Relaxed surfaces of HfCu4Te4 (P-43m)

Miller indices refer to the conventional cell with roughly a = 6.0 Å. A slab's termination, or an adsorbate's site, needn't be the most stable one. Unless it was free, the lattice is the bulk crystal's, which may come from another functional.

A (100) slab (12 Cu, 3 Hf and 12 Te atoms), relaxed in r2SCAN+rVV10 with the first 15 atoms held:
27
Lattice="6.0289 0 0 0 6.0289 0 0 0 33.0868" pbc="T T F"
Te 1.555 1.555 12.069
Te 4.474 4.474 12.069
Cu 0 0 13.529
Cu 3.014 3.014 13.529
Te 4.474 1.555 14.988
Te 1.555 4.474 14.988
Hf 0 0 16.543
Cu 3.014 0 16.543
Cu 0 3.014 16.543
Te 1.555 1.555 18.098
Te 4.474 4.474 18.098
Cu 0 0 19.558
Cu 3.014 3.014 19.558
Te 4.474 1.555 21.017
Te 1.555 4.474 21.017
Te 4.503 1.526 8.825
Te 1.526 4.503 8.825
Cu 3.014 3.014 10.298
Cu 3.014 0 10.421
Cu 0 3.014 10.421
Hf 0 0 10.466
Hf 0 0 22.559
Cu 3.014 0 22.603
Cu 0 3.014 22.603
Te 1.611 1.611 24.159
Te 4.418 4.418 24.159
Cu 0 0 25.166

A (110) slab (12 Cu, 3 Hf and 12 Te atoms), relaxed in r2SCAN+rVV10:
27
Lattice="6.0289 0 0 0 8.5262 0 0 0 27.9243" pbc="T T F"
Te 1.531 0.15 7.496
Cu 0.102 2.073 8.104
Te 4.296 6.283 9.653
Cu 2.882 8.511 9.743
Hf 5.889 8.483 9.667
Te 4.267 2.261 9.756
Cu 4.221 4.356 11.529
Te 1.52 4.25 11.736
Cu 5.904 2.188 11.807
Cu 5.889 6.312 11.78
Te 1.375 8.5 11.905
Te 4.414 1.996 13.962
Cu 3.04 4.232 13.962
Hf 5.977 4.233 13.962
Te 4.418 6.468 13.962
Cu 2.859 8.489 13.962
Te 1.375 8.5 16.019
Cu 5.904 2.188 16.117
Cu 5.889 6.312 16.144
Te 1.52 4.25 16.188
Cu 4.221 4.356 16.396
Te 4.267 2.261 18.168
Cu 2.882 8.511 18.181
Te 4.296 6.283 18.271
Hf 5.889 8.483 18.257
Cu 0.102 2.073 19.82
Te 1.531 0.15 20.428

A (100) slab (12 Cu, 3 Hf and 12 Te atoms), relaxed in r2SCAN+rVV10 with the first 13 atoms held:
27
Lattice="6.0289 0 0 0 6.0289 0 0 0 31.6273" pbc="T T F"
Te 1.555 1.555 12.069
Te 4.474 4.474 12.069
Cu 0 0 13.529
Cu 3.014 3.014 13.529
Te 4.474 1.555 14.988
Te 1.555 4.474 14.988
Hf 0 0 16.543
Cu 3.014 0 16.543
Cu 0 3.014 16.543
Te 1.555 1.555 18.098
Te 4.474 4.474 18.098
Cu 0 0 19.558
Cu 3.014 3.014 19.558
Cu 3.014 3.014 7.485
Cu 0 0 7.897
Te 4.424 1.605 8.93
Te 1.605 4.424 8.93
Hf 0 0 10.544
Cu 3.014 0 10.521
Cu 0 3.014 10.521
Te 4.484 1.545 20.979
Te 1.545 4.484 20.979
Hf 0 0 22.597
Cu 3.014 0 22.561
Cu 0 3.014 22.561
Te 1.615 1.615 24.035
Te 4.414 4.414 24.035

A (111) slab (12 Cu, 3 Hf and 12 Te atoms), relaxed in r2SCAN+rVV10 with the first 9 atoms held:
27
Lattice="8.5262 0 0 4.2631 7.3839 0 0 0 23.702" pbc="T T F"
Cu 0 0 10.981
Cu 4.263 0 10.981
Cu 2.132 3.692 10.981
Cu 6.395 3.692 10.981
Te 2.064 1.192 11.823
Te 6.462 1.192 11.823
Te 4.263 5.001 11.823
Te 8.526 4.923 11.934
Hf 4.263 2.461 12.721
Te 0 0 8.332
Te 4.263 0.147 8.318
Cu 8.526 2.444 8.253
Te 2.259 3.618 8.318
Te 6.267 3.618 8.318
Cu 6.379 6.162 8.253
Cu 10.673 6.162 8.253
Hf 8.526 4.923 9.247
Cu 4.263 2.461 9.751
Cu 8.526 4.923 14.439
Cu 2.143 1.237 14.473
Cu 6.384 1.237 14.473
Cu 4.263 4.91 14.473
Te 8.526 2.542 15.335
Te 6.464 6.113 15.335
Te 10.588 6.113 15.335
Te 4.263 2.461 15.446
Hf 0 0 16.016

A (311) slab (24 Cu, 6 Hf and 24 Te atoms), relaxed in r2SCAN+rVV10 with the first 22 atoms held:
54
Lattice="8.5262 0 0 4.2631 14.1391 0 0 0 26.0219" pbc="T T F"
Te 2.199 4.478 11.136
Te 6.327 4.478 11.136
Te 4.263 11.65 11.193
Te 8.526 11.528 11.251
Cu 0 0 11.633
Cu 4.263 0 11.633
Cu 2.132 7.07 11.633
Cu 6.395 7.07 11.633
Hf 8.526 5.141 12.542
Te 2.064 0.622 12.953
Te 6.462 0.622 12.953
Te 8.526 7.794 13.011
Te 4.263 7.672 13.069
Cu 2.132 3.213 13.451
Cu 6.395 3.213 13.451
Cu 4.263 10.283 13.451
Cu 8.526 10.283 13.451
Hf 4.263 1.285 14.36
Te 4.263 3.938 14.829
Te 6.462 10.905 14.771
Te 10.59 10.905 14.771
Te 8.526 3.815 14.886
Te 6.269 12.092 7.434
Te 10.784 12.092 7.434
Cu 4.263 8.226 8.208
Cu 2.098 0.175 8.669
Cu 6.429 0.175 8.669
Hf 8.526 12.735 8.764
Cu 8.526 9.878 9.179
Te 8.526 1.25 9.349
Te 6.513 8.219 9.271
Te 10.54 8.219 9.271
Te 4.263 1.352 9.367
Cu 6.345 10.939 9.751
Cu 10.707 10.939 9.751
Cu 8.526 3.437 10.425
Hf 4.263 9.004 10.748
Cu 4.263 2.739 11.67
Cu 4.263 13.784 14.213
Cu 8.526 6.418 15.286
Cu 4.263 6.477 15.288
Cu 6.412 13.466 15.373
Cu 10.64 13.466 15.373
Hf 4.263 11.513 16.27
Te 2.177 6.975 16.626
Te 6.349 6.975 16.626
Te 8.526 0.067 16.78
Cu 4.263 2.362 16.763
Te 8.526 14.022 16.776
Cu 6.387 9.578 17.086
Cu 10.665 9.578 17.086
Hf 8.526 7.784 17.896
Te 8.526 10.363 18.413
Te 4.263 10.084 18.528
